Relaxed crystal structures

KIn3 (I-4m2), relaxed in r2SCAN:
{"group": "I-4m2", "cell": {"a": 7.08, "c": 16.454}, "sites": [["K", "2a", 0, 0, 0], ["K", "4f", 0, 0.5, 0.3778], ["In", "2b", 0, 0, 0.5], ["In", "8i", 0.2047, 0, 0.2178], ["In", "8i", 0.3031, 0, 0.3928]]}

NaIn3 (Pm-3m), relaxed in r2SCAN:
{"group": "Pm-3m", "cell": {"a": 4.642}, "sites": [["Na", "1a", 0, 0, 0], ["In", "3c", 0, 0.5, 0.5]]}

NaIn3 (Pnma), relaxed in r2SCAN:
{"group": "Pnma", "cell": {"a": 7.654, "b": 4.89, "c": 11.407}, "sites": [["Na", "4c", 0.2346, 0.25, 0.1751], ["In", "4c", 0.0619, 0.25, 0.8367], ["In", "4c", 0.3132, 0.25, 0.4629], ["In", "4c", 0.4575, 0.25, 0.9114]]}

Na2MgIn7 (P-4m2), relaxed in r2SCAN:
{"group": "P-4m2", "cell": {"a": 4.626, "c": 12.95}, "sites": [["Na", "2g", 0, 0.5, 0.7588], ["Mg", "1a", 0, 0, 0], ["In", "1b", 0.5, 0.5, 0], ["In", "1c", 0.5, 0.5, 0.5], ["In", "1d", 0, 0, 0.5], ["In", "2g", 0, 0.5, 0.1395], ["In", "2g", 0, 0.5, 0.3553]]}

MgIn (I41/a), relaxed in r2SCAN:
{"group": "I4_1/a", "origin": 2, "cell": {"a": 11.502, "c": 5.781}, "sites": [["Mg", "16f", 0.0672, 0.8765, 0.1082], ["In", "16f", 0.1031, 0.9455, 0.6233]]}

BaIn (Cmcm), relaxed in PBEsol:
{"group": "Cmcm", "cell": {"a": 4.388, "b": 13.599, "c": 5.11}, "sites": [["Ba", "4c", 0, 0.148, 0.25], ["In", "4c", 0, 0.4348, 0.25]]}

LiIn3 (Pnma), relaxed in r2SCAN:
{"group": "Pnma", "cell": {"a": 7.848, "b": 4.552, "c": 11.191}, "sites": [["Li", "4c", 0.2693, 0.25, 0.1749], ["In", "4c", 0.0423, 0.25, 0.825], ["In", "4c", 0.321, 0.25, 0.4659], ["In", "4c", 0.4425, 0.25, 0.9197]]}

La4Cu3In5 (P-6m2), relaxed in PBEsol:
{"group": "P-6m2", "cell": {"a": 9.483, "c": 3.797}, "sites": [["La", "1c", "1/3", "2/3", 0], ["La", "3j", 0.8278, 0.1722, 0], ["Cu", "3k", 0.5016, 0.4984, 0.5], ["In", "1b", 0, 0, 0.5], ["In", "1f", "2/3", "1/3", 0.5], ["In", "3k", 0.1729, 0.8271, 0.5]]}

La2CuIn (Fm-3m), relaxed in PBEsol:
{"group": "Fm-3m", "cell": {"a": 7.548}, "sites": [["La", "8c", 0.25, 0.25, 0.25], ["Cu", "4b", 0.5, 0.5, 0.5], ["In", "4a", 0, 0, 0]]}

NaIn3 (C2/m), relaxed in r2SCAN:
{"group": "C2/m", "cell": {"a": 16.918, "b": 9.789, "c": 19.47, "beta": 90.67}, "sites": [["Na", "4i", 0.1333, 0, 0.2476], ["Na", "8j", 0.9297, 0.2087, 0.2395], ["Na", "8j", 0.2665, 0.2002, 0.9117], ["Na", "8j", 0.4018, 0.2036, 0.4233], ["In", "4i", 0.8958, 0, 0.1116], ["In", "8j", 0.0529, 0.1595, 0.1121], ["In", "4i", 0.1713, 0, 0.0314], ["In", "8j", 0.9166, 0.2685, 0.0312], ["In", "4i", 0.0047, 0, 0.4216], ["In", "4i", 0.2296, 0, 0.7812], ["In", "8j", 0.3883, 0.1552, 0.7825], ["In", "4i", 0.5041, 0, 0.6972], ["In", "8j", 0.2491, 0.2571, 0.6959], ["In", "4i", 0.334, 0, 0.0919], ["In", "4i", 0.4367, 0, 0.5529], ["In", "8j", 0.2774, 0.1545, 0.5509], ["In", "4i", 0.1592, 0, 0.6366], ["In", "8j", 0.4153, 0.2603, 0.635], ["In", "4i", 0.3313, 0, 0.2482]]}
